Relaxed structures from a DFT study of the reaction Ga* + SiBr4(g) → [1 Si in Ga's place, with 1 Br adsorbed]* + GaBr3(g) at a top Ga atom (originally bonded to 3 O) on bare β-Ga2O3(010)

They can include metastable forms and reference structures, such as a clean host or a free molecule. Learned potentials proposed many of the starting structures, and made any amorphous part.

A slab (BrGa47O72Si), relaxed in r2SCAN+rVV10 with the first 40 atoms held:
121
Lattice="11.595 0 0 -2.9132 11.8541 0 0 0 27.5" pbc="T T F"
O 1.456 0.069 6.014
O 7.253 0.069 6.014
O 1.499 3.641 6.036
O 7.296 3.641 6.036
O 4.134 3.983 6
O 9.931 3.983 6
O -1.263 7.878 6
O 4.535 7.878 6
O 1.372 8.219 6.035
O 7.17 8.219 6.035
O 1.416 11.791 6.014
O 7.213 11.791 6.014
Ga 1.415 1.8 6.404
Ga 7.213 1.8 6.404
Ga -0.049 4.481 6.366
Ga 5.748 4.481 6.366
Ga 2.92 7.38 6.366
Ga 8.718 7.38 6.366
Ga 1.456 10.06 6.404
Ga 7.253 10.06 6.404
Ga 4.34 0.983 7.488
Ga 10.137 0.983 7.488
Ga 3.006 4.064 7.471
Ga 8.803 4.064 7.471
Ga -0.135 7.796 7.471
Ga 5.663 7.796 7.471
Ga -1.469 10.877 7.488
Ga 4.329 10.877 7.488
O 0.099 5.854 7.574
O 5.896 5.854 7.574
O 2.772 6.006 7.574
O 8.57 6.006 7.574
O 0.068 2.008 7.723
O 5.866 2.008 7.723
O 2.818 2.07 7.684
O 8.616 2.07 7.684
O 0.053 9.79 7.684
O 5.85 9.79 7.684
O 2.803 9.852 7.722
O 8.6 9.852 7.722
O 9.957 4.093 9.04
O -1.338 7.78 9.035
O 4.293 0.033 9.126
O 1.562 3.886 9.106
O 4.179 4.102 9.065
O 4.476 7.803 9.074
O 1.275 7.971 9.09
O 7.11 7.966 9.125
O -1.43 11.841 9.106
O 4.379 11.811 9.143
O 7.183 11.849 9.066
Ga 1.349 1.892 9.244
O 7.281 3.862 9.182
Ga 0.002 4.903 9.175
Ga 5.78 4.972 9.219
Ga 8.659 6.922 9.194
Ga 2.843 6.965 9.186
Ga 1.508 9.967 9.226
Ga 7.337 9.953 9.207
Ga 7.112 1.866 9.3
Ga 10.105 1.052 10.537
Ga 2.962 4.039 10.53
Ga 8.777 4.001 10.514
Ga -0.17 7.809 10.525
Ga 5.684 7.891 10.543
O 2.769 2.066 10.637
O 8.581 2.084 10.589
O 0.064 9.791 10.645
O 5.928 9.778 10.613
Ga 4.271 0.971 10.714
O 0.118 1.901 10.706
O -0.024 5.898 10.68
O 8.501 5.9 10.696
O 2.849 5.985 10.718
O 5.765 6.017 10.748
O 2.663 9.935 10.71
O 8.56 9.962 10.676
Ga 4.304 10.772 10.655
Ga -1.441 10.874 10.661
O 5.998 1.632 10.892
O 4.206 3.951 12.015
O -1.496 7.851 11.982
O 1.23 7.926 12.04
O 9.896 0.05 12.113
O 1.428 3.9 12.065
O 9.947 3.947 12.077
O 7.137 3.846 12.176
O 4.31 8.159 12.242
Ga 7.52 10.045 12.228
O -1.459 11.842 12.248
Ga -0.096 4.954 12.297
Ga 5.675 4.988 12.305
Ga 2.78 6.946 12.321
Ga 8.591 6.88 12.291
O 7.087 8.075 12.269
Ga 1.391 9.923 12.29
O 1.23 11.834 12.293
Ga 1.202 1.919 12.353
O 4.433 11.045 12.476
Ga 6.767 1.999 12.585
Ga 2.865 4.129 13.335
Ga -0.202 7.714 13.344
Si 4.117 9.657 13.26
Ga 9.971 1.367 13.377
Ga 8.603 4.122 13.371
O 2.683 2.329 13.635
Ga 5.805 7.646 13.621
O -0.102 9.52 13.605
O -0.044 1.978 13.742
O 8.422 2.246 13.704
O 2.599 9.586 13.696
Ga -1.498 10.711 13.744
Ga 4.034 1.09 13.794
O 2.836 5.861 13.751
O 5.695 5.918 13.835
O 8.528 5.853 13.777
O -0.113 5.994 13.773
O 8.431 10.076 13.807
O 5.648 1.807 13.966
O 5.304 9.244 14.296
Br -0.208 11.824 15.547

A slab (BrGa47O72Si), relaxed in r2SCAN+rVV10 with the first 40 atoms held:
121
Lattice="11.595 0 0 -2.9132 11.8541 0 0 0 27.5" pbc="T T F"
O 1.456 0.069 6.014
O 7.253 0.069 6.014
O 1.499 3.641 6.036
O 7.296 3.641 6.036
O 4.134 3.983 6
O 9.931 3.983 6
O -1.263 7.878 6
O 4.535 7.878 6
O 1.372 8.219 6.035
O 7.17 8.219 6.035
O 1.416 11.791 6.014
O 7.213 11.791 6.014
Ga 1.415 1.8 6.404
Ga 7.213 1.8 6.404
Ga -0.049 4.481 6.366
Ga 5.748 4.481 6.366
Ga 2.92 7.38 6.366
Ga 8.718 7.38 6.366
Ga 1.456 10.06 6.404
Ga 7.253 10.06 6.404
Ga 4.34 0.983 7.488
Ga 10.137 0.983 7.488
Ga 3.006 4.064 7.471
Ga 8.803 4.064 7.471
Ga -0.135 7.796 7.471
Ga 5.663 7.796 7.471
Ga -1.469 10.877 7.488
Ga 4.329 10.877 7.488
O 0.099 5.854 7.574
O 5.896 5.854 7.574
O 2.772 6.006 7.574
O 8.57 6.006 7.574
O 0.068 2.008 7.723
O 5.866 2.008 7.723
O 2.818 2.07 7.684
O 8.616 2.07 7.684
O 0.053 9.79 7.684
O 5.85 9.79 7.684
O 2.803 9.852 7.722
O 8.6 9.852 7.722
O 4.187 4.068 9.049
O -1.325 7.796 9.043
O 4.462 7.784 9.038
O 1.491 0.006 9.086
O 10.089 0.028 9.111
O 1.543 3.874 9.143
O 7.357 3.872 9.122
O 9.98 4.089 9.06
O 1.315 7.986 9.144
O 7.094 7.983 9.106
O 4.382 11.832 9.121
O 1.385 11.852 9.086
Ga 7.132 1.889 9.249
Ga 0.004 4.939 9.206
Ga 5.806 4.911 9.185
Ga 2.853 6.921 9.2
Ga 8.65 6.953 9.183
Ga 7.333 9.973 9.227
Ga 1.321 1.905 9.267
Ga 1.546 9.953 9.255
Ga 3.01 3.982 10.538
Ga 8.783 4.054 10.539
Ga 5.656 7.82 10.507
Ga -0.164 7.876 10.535
Ga 4.319 0.99 10.606
Ga 10.1 1.028 10.65
O 2.793 2.052 10.634
O 0.092 9.805 10.647
O 5.906 9.79 10.64
Ga 4.362 10.822 10.646
Ga -1.445 10.864 10.602
O 8.546 2.062 10.68
O 2.793 5.883 10.697
O 5.822 5.919 10.692
O 0.05 5.979 10.709
O 8.627 5.973 10.705
O 8.542 9.979 10.704
O 0.138 1.839 10.77
O 5.956 1.814 10.756
O 2.726 10.026 10.762
O 10.045 4.005 12.02
O 4.378 7.859 11.978
O 4.226 3.912 12.092
O 7.278 3.918 12.083
O -1.376 7.979 12.099
O 7.149 8.006 12.114
O 9.989 0.025 12.222
O 4.231 0.058 12.245
O 1.423 3.81 12.171
O 1.437 8.059 12.193
O -1.373 11.78 12.238
Ga 7.108 1.947 12.334
Ga -0.028 4.99 12.304
Ga 5.747 4.966 12.31
Ga 2.872 6.856 12.292
Ga 8.684 6.937 12.317
Ga 7.371 9.973 12.261
O 4.456 11.725 12.331
Ga 1.136 1.841 12.448
Ga 1.677 10.011 12.4
Ga 8.727 4.167 13.347
Ga 5.68 7.738 13.309
Ga 4.314 1.481 13.406
Ga 2.852 4.103 13.392
Ga -0.007 7.76 13.396
Ga -1.489 10.379 13.419
O 5.671 9.602 13.54
O 8.592 2.35 13.637
Si 4.443 10.68 13.608
Ga 9.978 1.17 13.682
O 5.93 1.983 13.765
O 2.746 2.267 13.783
O 2.845 5.835 13.779
O 8.662 5.885 13.782
O -0.004 6.031 13.782
O 5.759 6.03 13.776
O 0.109 9.61 13.784
O 8.473 9.886 13.763
O 2.99 10.07 13.772
O 0.009 1.797 13.901
Br 5.337 11.821 15.398

A slab (BrGa47O72Si), relaxed in r2SCAN+rVV10 with the first 40 atoms held:
121
Lattice="11.595 0 0 -2.9132 11.8541 0 0 0 27.5" pbc="T T F"
O 1.456 0.069 6.014
O 7.253 0.069 6.014
O 1.499 3.641 6.036
O 7.296 3.641 6.036
O 4.134 3.983 6
O 9.931 3.983 6
O -1.263 7.878 6
O 4.535 7.878 6
O 1.372 8.219 6.035
O 7.17 8.219 6.035
O 1.416 11.791 6.014
O 7.213 11.791 6.014
Ga 1.415 1.8 6.404
Ga 7.213 1.8 6.404
Ga -0.049 4.481 6.366
Ga 5.748 4.481 6.366
Ga 2.92 7.38 6.366
Ga 8.718 7.38 6.366
Ga 1.456 10.06 6.404
Ga 7.253 10.06 6.404
Ga 4.34 0.983 7.488
Ga 10.137 0.983 7.488
Ga 3.006 4.064 7.471
Ga 8.803 4.064 7.471
Ga -0.135 7.796 7.471
Ga 5.663 7.796 7.471
Ga -1.469 10.877 7.488
Ga 4.329 10.877 7.488
O 0.099 5.854 7.574
O 5.896 5.854 7.574
O 2.772 6.006 7.574
O 8.57 6.006 7.574
O 0.068 2.008 7.723
O 5.866 2.008 7.723
O 2.818 2.07 7.684
O 8.616 2.07 7.684
O 0.053 9.79 7.684
O 5.85 9.79 7.684
O 2.803 9.852 7.722
O 8.6 9.852 7.722
O 4.21 4.086 9.026
O -1.31 7.765 9.048
O 1.481 0.008 9.092
O 7.385 3.893 9.09
O 10 4.121 9.05
O 4.476 7.773 9.109
O 7.085 7.969 9.134
O 4.382 11.824 9.119
O 7.163 11.835 9.079
O 1.4 11.852 9.093
Ga 7.127 1.894 9.206
O 1.55 3.896 9.16
Ga 5.834 4.92 9.169
Ga 0.021 4.967 9.224
Ga 2.865 6.9 9.23
Ga 8.646 6.956 9.185
O 1.323 7.969 9.166
Ga 7.333 9.93 9.209
Ga 1.314 1.914 9.273
Ga 1.556 9.946 9.268
O 2.779 2.081 10.55
Ga 3.065 3.966 10.514
Ga 8.828 4.092 10.525
Ga -0.172 7.86 10.546
Ga 10.047 0.964 10.614
Ga 4.305 1.051 10.582
O 8.567 2.089 10.594
Ga 5.637 7.797 10.643
O 8.603 9.914 10.647
Ga 4.375 10.773 10.632
Ga -1.409 10.874 10.613
O 0.043 1.858 10.726
O 5.917 1.94 10.697
O 5.807 5.893 10.695
O 8.613 5.996 10.722
O 5.923 9.743 10.688
O 0.104 9.793 10.657
O 2.844 5.87 10.759
O 0.105 5.962 10.762
O 2.746 9.975 10.765
O 7.298 3.889 12.019
O 10.06 4.023 12.024
O 7.314 0.045 12.096
Ga 7.249 1.978 12.115
O 4.205 3.75 12.087
O -1.368 7.962 12.098
O 7.048 11.784 12.131
O 4.17 0.1 12.189
Ga 5.709 4.844 12.224
O 4.499 7.818 12.225
Ga 7.475 9.931 12.165
O -1.429 11.848 12.235
O 7.108 8.001 12.278
O 1.507 8.097 12.296
O 1.323 3.622 12.449
Ga 0.001 4.985 12.387
Ga 2.924 6.862 12.38
Ga 8.686 6.931 12.358
Ga 1.721 10.04 12.417
Ga 0.714 1.789 12.49
Ga 8.728 4.126 13.354
Ga -0.004 7.811 13.416
Ga 4.331 1.358 13.508
Ga 2.892 3.995 13.487
Ga -1.516 10.481 13.473
O 8.54 2.313 13.555
Ga 5.746 7.441 13.635
O 8.45 9.913 13.737
Si 4 11.625 13.7
Ga 9.675 0.827 13.8
O 2.834 5.742 13.773
O 5.792 5.666 13.777
O 8.67 5.844 13.793
O -0.004 6.084 13.817
O 0.074 9.674 13.774
O 2.978 10.397 13.756
O 6.1 1.267 13.86
O -0.259 1.507 13.986
O 3.063 2.327 14.225
O 5.394 11.64 14.495
Br 5.714 8.631 15.534

A slab (BrGa47O72Si), relaxed in r2SCAN+rVV10 with the first 40 atoms held:
121
Lattice="11.595 0 0 -2.9132 11.8541 0 0 0 27.5" pbc="T T F"
O 1.456 0.069 6.014
O 7.253 0.069 6.014
O 1.499 3.641 6.036
O 7.296 3.641 6.036
O 4.134 3.983 6
O 9.931 3.983 6
O -1.263 7.878 6
O 4.535 7.878 6
O 1.372 8.219 6.035
O 7.17 8.219 6.035
O 1.416 11.791 6.014
O 7.213 11.791 6.014
Ga 1.415 1.8 6.404
Ga 7.213 1.8 6.404
Ga -0.049 4.481 6.366
Ga 5.748 4.481 6.366
Ga 2.92 7.38 6.366
Ga 8.718 7.38 6.366
Ga 1.456 10.06 6.404
Ga 7.253 10.06 6.404
Ga 4.34 0.983 7.488
Ga 10.137 0.983 7.488
Ga 3.006 4.064 7.471
Ga 8.803 4.064 7.471
Ga -0.135 7.796 7.471
Ga 5.663 7.796 7.471
Ga -1.469 10.877 7.488
Ga 4.329 10.877 7.488
O 0.099 5.854 7.574
O 5.896 5.854 7.574
O 2.772 6.006 7.574
O 8.57 6.006 7.574
O 0.068 2.008 7.723
O 5.866 2.008 7.723
O 2.818 2.07 7.684
O 8.616 2.07 7.684
O 0.053 9.79 7.684
O 5.85 9.79 7.684
O 2.803 9.852 7.722
O 8.6 9.852 7.722
O 4.254 4.067 8.982
O 4.426 7.793 8.989
O 1.493 0.002 9.1
O 4.304 0.033 9.149
O 10.077 0.003 9.081
O 1.576 3.863 9.119
O 7.375 3.871 9.139
O 9.982 4.117 9.063
O -1.313 7.743 9.057
O 1.289 7.987 9.148
O 7.086 7.994 9.112
Ga 7.108 1.881 9.217
Ga 0.036 4.915 9.212
Ga 5.847 4.939 9.188
Ga 2.83 6.927 9.187
Ga 8.634 6.954 9.199
Ga 1.547 9.976 9.214
Ga 7.296 9.959 9.225
O 4.362 11.821 9.16
Ga 1.368 1.904 9.252
Ga 3.128 3.97 10.468
Ga 5.565 7.877 10.481
Ga 10.078 0.977 10.613
O 2.825 2.086 10.588
O 8.573 2.079 10.641
Ga 8.827 4.118 10.552
O 2.758 5.832 10.631
Ga -0.175 7.751 10.557
O 0.066 9.791 10.644
O 5.849 9.782 10.604
Ga -1.439 10.899 10.647
Ga 4.312 1.008 10.746
O 0.068 1.889 10.686
O 5.879 6.009 10.65
O 8.588 9.955 10.653
Ga 4.33 10.825 10.745
O 5.967 1.822 10.785
O 0.075 5.85 10.779
O 8.578 6.011 10.754
O 2.688 10.006 10.767
O 4.32 4.013 11.933
O 4.283 7.832 11.881
Ga 7.309 1.937 12.114
O 7.239 3.928 12.09
O 10.057 3.977 12.073
O -1.432 7.891 12.057
O 1.376 7.957 12.116
Ga 1.34 9.942 12.116
O 1.539 0.032 12.241
O 7.081 11.826 12.157
Ga 5.77 5.114 12.29
Ga 2.836 6.746 12.258
Ga 7.678 10.03 12.287
O 1.355 11.849 12.341
Ga 0.791 1.8 12.414
Ga 0.061 4.884 12.438
Ga 8.567 6.979 12.402
O 7.081 8.218 12.365
O 4.382 11.814 12.376
O 1.464 3.567 12.508
Ga 3.169 3.912 13.428
Ga 8.697 4.134 13.362
Ga -0.091 7.737 13.365
Ga 5.412 7.962 13.371
O 8.424 2.305 13.624
O 0.147 9.586 13.619
O 2.82 5.669 13.684
O 5.695 6.213 13.715
Ga 9.776 0.949 13.823
O 8.583 5.849 13.807
O -0.035 6.029 13.832
O 8.671 9.995 13.81
Ga -1.329 10.758 13.771
O -0.206 1.694 13.92
O 4.594 9.522 13.901
Si 4.444 11.138 13.978
Ga 4.472 0.771 14.064
O 4.006 2.493 14.184
O 3.038 11.699 14.589
O 5.772 11.687 14.706
Br 2.563 0.095 15.579
